Relaxed surfaces of Al5Se3As3 (Cm)

Miller indices refer to the conventional cell with roughly a = 17.4 Å, b = 3.9 Å, c = 7.9 Å, beta = 103.1°. A slab's termination, or an adsorbate's site, needn't be the most stable one. Unless it was free, the lattice is the bulk crystal's, which may come from another functional.

A (010) slab (30 Al, 18 As and 18 Se atoms), relaxed in r2SCAN:
66
Lattice="7.9086 0 0 3.9322 16.9068 0 0 0 23.7989" pbc="T T F"
Se 5.92 10.197 6.326
As 1.982 4.289 6.653
As 5.914 4.317 6.716
As 9.884 9.685 6.792
Se 5.86 15.512 6.917
Se 9.917 15.492 6.892
Al 7.872 10.945 7.384
Al 3.976 10.957 7.391
Al 7.896 16.474 7.389
Al 3.924 5.382 7.486
Al 7.926 5.37 7.454
Al 1.854 2.886 8.711
As 3.958 1.51 8.829
Se 7.897 1.484 8.804
Al 6.047 2.912 8.754
Al 5.939 14.172 8.838
Al 9.847 14.166 8.824
Al 9.878 8.51 8.939
Se 7.816 7.198 9.034
As 7.892 12.723 9.005
As 3.94 12.778 8.974
Se 4.032 7.201 9.066
Al 3.959 0.066 10.837
As 1.972 4.258 10.821
Se 5.894 9.889 10.776
Se 9.925 15.608 10.836
As 5.924 4.32 10.856
Se 5.859 15.609 10.859
Al 3.915 5.698 11.021
Al 7.936 5.701 10.994
As 9.872 9.903 10.958
Al 4.032 11.31 10.981
Al 7.784 11.272 11.002
As 3.952 1.449 12.841
Al 1.864 2.818 12.797
Al 6.02 2.856 12.818
Al 5.948 14.154 12.805
Al 9.835 14.151 12.778
Se 7.848 7.155 12.94
As 3.936 12.774 12.943
Se 7.882 1.435 13.023
Se 4.005 7.155 12.963
Al 9.879 8.519 12.962
As 7.893 12.711 12.977
Se 9.953 15.654 14.733
As 1.972 4.269 14.794
As 5.928 4.324 14.825
Se 5.828 15.651 14.765
Al 3.958 0.057 14.86
Al 3.926 5.712 14.975
Al 7.927 5.718 14.96
Se 5.909 9.938 14.995
As 9.878 9.963 14.97
Al 4.059 11.365 15.045
Al 7.775 11.339 15.088
Al 5.938 13.824 16.345
Al 9.845 13.836 16.313
Al 1.952 2.492 16.415
Al 5.964 2.503 16.408
Al 1.975 8.02 16.41
Se 3.997 7.038 16.907
Se 7.848 7.059 16.882
As 3.963 1.232 17.007
As 7.902 12.742 17.146
As 3.926 12.771 17.083
Se 7.908 1.743 17.473

A (001) slab (10 Al, 6 As and 6 Se atoms), relaxed in r2SCAN with the first 8 atoms held:
22
Lattice="3.9515 0 0 1.9758 8.6841 0 0 0 28.3322" pbc="T T F"
Al 3.952 2.728 11.995
As 1.976 1.339 12.31
Al 1.976 5.892 13.24
Se 3.952 4.491 13.674
Al 1.976 0.461 14.659
As 1.976 7.678 14.883
Se 1.976 2.28 16.122
Al 1.976 6.812 17.155
As 1.976 5.646 7.038
Al 3.952 6.971 7.538
Se 1.976 0.429 8.437
Al 1.976 4.976 9.356
Se 3.952 3.526 9.716
Al 3.952 8.214 10.596
As 1.976 6.8 11.021
Se 3.952 5.39 17.448
Al 1.976 1.496 18.314
As 3.952 0.029 18.707
Al 3.952 4.276 19.622
As 1.976 3.047 20.213
Al 1.976 7.25 20.527
Se 3.952 6.225 21.446

A (100) slab (20 Al, 12 As and 12 Se atoms), relaxed in r2SCAN with the first 24 atoms held:
44
Lattice="7.9031 0 0 0 7.9086 0 0 0 30.8268" pbc="T T F"
As 0 1.975 11.187
As 3.952 1.975 11.187
As 0 5.924 11.256
As 3.952 5.924 11.256
Al 0 0.029 12.619
Al 3.952 0.029 12.619
Al 0 3.916 12.619
Al 3.952 3.916 12.619
Se 1.976 4.017 14.081
Se 5.927 4.017 14.081
Se 1.976 7.845 14.085
Se 5.927 7.845 14.085
Al 1.976 1.979 15.413
Al 5.927 1.979 15.413
As 0 1.969 16.837
As 3.952 1.969 16.837
Se 0 5.894 16.794
Se 3.952 5.894 16.794
Al 0 4.053 18.229
Al 3.952 4.053 18.229
Al 0 7.768 18.183
Al 3.952 7.768 18.183
As 1.976 7.895 19.641
As 5.927 7.895 19.641
Al 0 3.974 8.164
As 2.284 3.963 8.252
As 5.62 3.963 8.251
Se 1.974 7.887 8.353
Se 5.93 7.887 8.353
Al 1.993 1.925 9.701
Al 5.91 1.925 9.701
Al 1.995 5.972 9.746
Al 5.908 5.972 9.746
As 5.927 3.919 19.531
As 1.976 3.943 19.818
Al 5.931 2.099 20.976
Al 5.924 5.764 20.956
Al 1.979 1.871 21.163
Al 1.972 6.012 21.166
Al 5.926 7.882 22.527
Se 4.128 1.887 22.567
Se 7.732 1.882 22.567
Se 4.128 5.981 22.56
Se 7.721 5.976 22.561

A (512) slab (30 Al, 18 As and 18 Se atoms), relaxed in r2SCAN with the first 22 atoms held:
66
Lattice="11.1806 0 0 5.5766 11.9125 0 0 0 24.0245" pbc="T T F"
Al 11.081 8.028 10.927
Al 11.157 0.09 11.024
Al 11.184 4.022 11.03
Se 6.963 6.006 10.992
As 12.573 6.022 11.036
As 12.568 9.984 11.026
Al 5.615 0.056 11.058
Se 1.445 2.062 11.114
Se 6.946 2.127 11.053
Al 5.66 7.941 11.079
As 6.974 10.035 11.072
Al 8.288 6.059 12.911
Se 4.153 0.158 13.037
Al 8.391 2.053 13.014
Se 4.169 4.037 12.976
As 9.78 4.053 13.02
As 9.775 8.014 13.009
Al 8.398 9.999 13.042
Al 13.941 10.033 13.008
Se 9.832 0.093 13.098
Al 2.867 5.972 13.063
As 4.181 8.066 13.055
Se 6.487 5.962 6.404
As 1.584 1.93 6.811
As 7.125 2.212 6.91
As 7.225 9.867 6.858
Se 12.681 10.121 6.943
Se 12.574 5.881 6.995
Al 6.048 0.17 7.549
Al 11.61 3.865 7.55
Al 5.91 7.958 7.46
Al 6.023 11.828 7.507
Al 5.793 4.092 7.573
As 9.765 0.057 9.039
Al 2.731 2.033 8.974
Al 8.361 2.061 9.016
Se 9.731 4.101 9.044
Al 13.858 5.989 8.966
Se 9.824 7.976 8.957
Al 8.442 9.852 9.035
Al 13.907 9.976 8.958
As 4.177 0.071 9.082
As 4.143 7.958 9.077
Se 4.14 4.027 9.28
As 6.922 6.063 14.945
Al 11.275 8.085 14.936
As 6.971 2.119 14.965
Al 5.435 4.062 14.972
Se 6.871 10.144 14.989
Al 5.616 0.096 15.078
Se 1.094 1.948 15.147
As 12.582 6.044 15.059
Al 5.526 8.045 15.105
Se 12.681 10.058 15.107
Al 11.143 4.024 15.185
Al 3.027 2.168 16.36
Al 8.727 10.161 16.443
Al 8.719 5.948 16.49
Al 3.3 6.006 16.577
Al 8.647 2.069 16.823
Se 9.851 8.1 16.995
As 4.288 0.18 17.124
Se 4.28 8.057 17.089
As 4.366 3.983 17.209
As 9.916 4.124 17.32
Se 9.037 0.105 17.685
